Relaxed structures: Ia-3 Gd2O3(110) on Fm-3m KF(100)

2 cells of Gd2O3(110) on 12 of KF(100), with [001] along [011]; the film is strained by +4.5% and −1.5% in the plane and −1.1% along its normal. The learned potential PET-MAD placed the film on the substrate, for up to three pairs of terminations. DFT then relaxed up to 6 Å on each side of the interface, with the rest of the substrate held and the rest of the film rigid, and the same atoms of each slab alone.

The strained slab of Ia-3 Gd2O3(110) alone (80 Gd and 120 O atoms), relaxed in r2SCAN+rVV10:
200
Lattice="11.1933 0 0 0 14.9244 0 0 0 30.24" pbc="T T F"
O 6.165 3.618 6.52
O 0.569 11.08 6.52
O 6.303 0.089 6.598
O 0.706 7.551 6.598
Gd 10.404 5.91 6.718
O 5.61 7.316 6.735
Gd 4.807 13.373 6.718
O 0.013 14.778 6.735
O 9.421 3.896 6.809
O 3.825 11.358 6.809
Gd 4.883 1.878 6.926
Gd 10.371 1.854 6.922
Gd 4.775 9.316 6.922
Gd 10.479 9.341 6.926
O 3.342 3.492 7.141
Gd 4.839 5.272 7.088
O 8.939 10.954 7.141
Gd 10.435 12.734 7.088
O 9.035 7.451 7.196
O 3.438 14.914 7.196
Gd 7.639 3.544 8.225
Gd 2.042 11.006 8.225
O 0.693 2.122 8.409
O 6.29 9.585 8.409
Gd 1.613 0 8.51
O 8.954 1.562 8.514
O 0.333 5.497 8.514
Gd 7.21 7.462 8.51
O 3.357 9.024 8.514
O 5.93 12.959 8.514
Gd 1.655 7.444 8.632
Gd 7.251 14.906 8.632
O 5.993 1.967 8.833
O 6.326 5.355 8.775
O 3.333 5.909 8.757
O 0.396 9.429 8.833
O 0.729 12.817 8.775
O 8.93 13.371 8.757
Gd 2.046 3.959 8.86
Gd 7.643 11.421 8.86
O 8.825 3.917 10.24
O 8.909 7.388 10.174
O 3.228 11.379 10.24
O 3.312 14.851 10.174
Gd 10.379 2.125 10.295
Gd 4.782 9.587 10.295
O 3.654 3.558 10.429
O 9.251 11.021 10.429
Gd 4.794 5.606 10.516
Gd 10.361 5.598 10.527
Gd 4.764 13.06 10.527
Gd 10.391 13.068 10.516
O 0.34 0.177 10.569
O 5.937 7.64 10.569
O 0.726 7.274 10.748
O 6.322 14.736 10.748
Gd 4.782 1.613 10.751
O 0.628 3.779 10.842
Gd 10.379 9.075 10.751
O 6.225 11.241 10.842
Gd 7.581 7.229 12.134
Gd 1.984 14.691 12.134
O 9.219 1.788 12.196
O 3.227 5.846 12.176
O 3.623 9.251 12.196
O 8.823 13.308 12.176
O 6.221 5.28 12.297
O 0.625 12.743 12.297
O 6.229 2.187 12.441
Gd 2.334 3.733 12.365
Gd 7.929 3.736 12.369
O 0.633 9.649 12.441
Gd 2.332 11.198 12.369
Gd 7.931 11.195 12.365
O 9.241 5.682 12.54
O 3.644 13.144 12.54
Gd 7.569 0.247 12.602
O 3.245 1.617 12.556
Gd 1.972 7.709 12.602
O 8.841 9.08 12.556
O 0.642 3.648 13.916
O 6.238 11.111 13.916
O 0.727 0.199 13.998
Gd 4.771 5.855 13.999
O 6.324 7.661 13.998
Gd 10.368 13.317 13.999
O 0.325 7.3 14.149
O 5.921 14.762 14.149
Gd 4.776 1.877 14.241
Gd 10.374 1.875 14.24
Gd 4.778 9.338 14.24
Gd 10.372 9.339 14.241
O 3.631 3.913 14.335
O 9.227 11.376 14.335
O 8.827 3.551 14.483
Gd 10.383 5.358 14.482
O 3.231 11.014 14.483
Gd 4.786 12.821 14.482
O 8.913 0.102 14.565
O 3.316 7.564 14.565
O 6.309 2.134 15.925
Gd 1.985 3.505 15.88
O 5.909 5.531 15.942
O 0.713 9.596 15.925
Gd 7.582 10.967 15.88
O 0.313 12.993 15.942
O 3.326 1.562 16.042
O 8.922 9.025 16.042
Gd 1.627 0.017 16.111
Gd 7.222 0.022 16.116
Gd 1.625 7.484 16.116
Gd 7.224 7.479 16.111
O 8.93 5.932 16.183
O 3.333 13.394 16.183
O 0.334 1.961 16.286
Gd 7.573 3.987 16.346
O 0.73 5.368 16.305
O 5.931 9.423 16.286
Gd 1.976 11.449 16.346
O 6.327 12.83 16.305
Gd 4.774 2.122 17.748
O 3.235 3.92 17.75
O 3.327 7.396 17.661
Gd 10.37 9.584 17.748
O 8.832 11.382 17.75
O 8.924 14.858 17.661
O 9.225 3.567 17.886
O 3.628 11.03 17.886
Gd 4.778 5.607 17.987
Gd 10.374 5.609 17.987
Gd 4.777 13.071 17.987
Gd 10.375 13.069 17.987
O 5.925 0.187 18.09
O 0.329 7.649 18.09
Gd 10.379 1.63 18.226
O 6.319 7.295 18.222
Gd 4.782 9.092 18.226
O 0.722 14.757 18.222
O 6.226 3.821 18.313
O 0.63 11.283 18.313
O 3.591 1.754 19.62
O 8.811 5.868 19.604
Gd 2.009 7.231 19.565
O 9.188 9.216 19.62
O 3.214 13.33 19.604
Gd 7.606 14.693 19.565
O 0.632 5.254 19.713
O 6.228 12.716 19.713
Gd 2.322 3.739 19.785
Gd 7.94 3.721 19.798
Gd 2.344 11.183 19.798
Gd 7.918 11.201 19.785
O 0.64 2.203 19.888
O 6.237 9.665 19.888
Gd 1.958 0.27 20.001
O 8.852 1.632 19.988
O 3.65 5.685 20.008
Gd 7.555 7.732 20.001
O 3.255 9.095 19.988
O 9.247 13.147 20.008
O 6.249 0.181 21.299
O 6.199 3.61 21.328
O 0.652 7.643 21.299
O 0.603 11.072 21.328
Gd 10.337 5.822 21.398
Gd 4.74 13.284 21.398
O 5.888 7.323 21.57
O 0.291 14.785 21.57
Gd 4.757 1.847 21.679
O 9.185 3.932 21.731
Gd 10.353 9.309 21.679
O 3.588 11.395 21.731
Gd 10.326 1.937 21.784
Gd 4.729 9.399 21.784
O 3.225 3.529 21.872
O 8.822 10.991 21.872
O 3.287 0.062 22.035
Gd 4.751 5.377 22.013
O 8.884 7.524 22.035
Gd 10.348 12.839 22.013
O 8.71 1.544 23.153
Gd 7.411 3.408 23.152
O 0.386 5.467 23.172
O 3.113 9.006 23.153
Gd 1.814 10.87 23.152
O 5.983 12.929 23.172
Gd 7.197 0.019 23.28
Gd 7.15 7.447 23.304
Gd 1.6 7.481 23.28
Gd 1.554 14.909 23.304
O 0.854 2.074 23.368
O 6.451 9.536 23.368
Gd 1.89 4.048 23.49
O 3.173 5.837 23.457
Gd 7.487 11.51 23.49
O 8.769 13.299 23.457
O 5.905 1.832 23.573
O 6.543 5.405 23.59
O 0.308 9.294 23.573
O 0.947 12.867 23.59
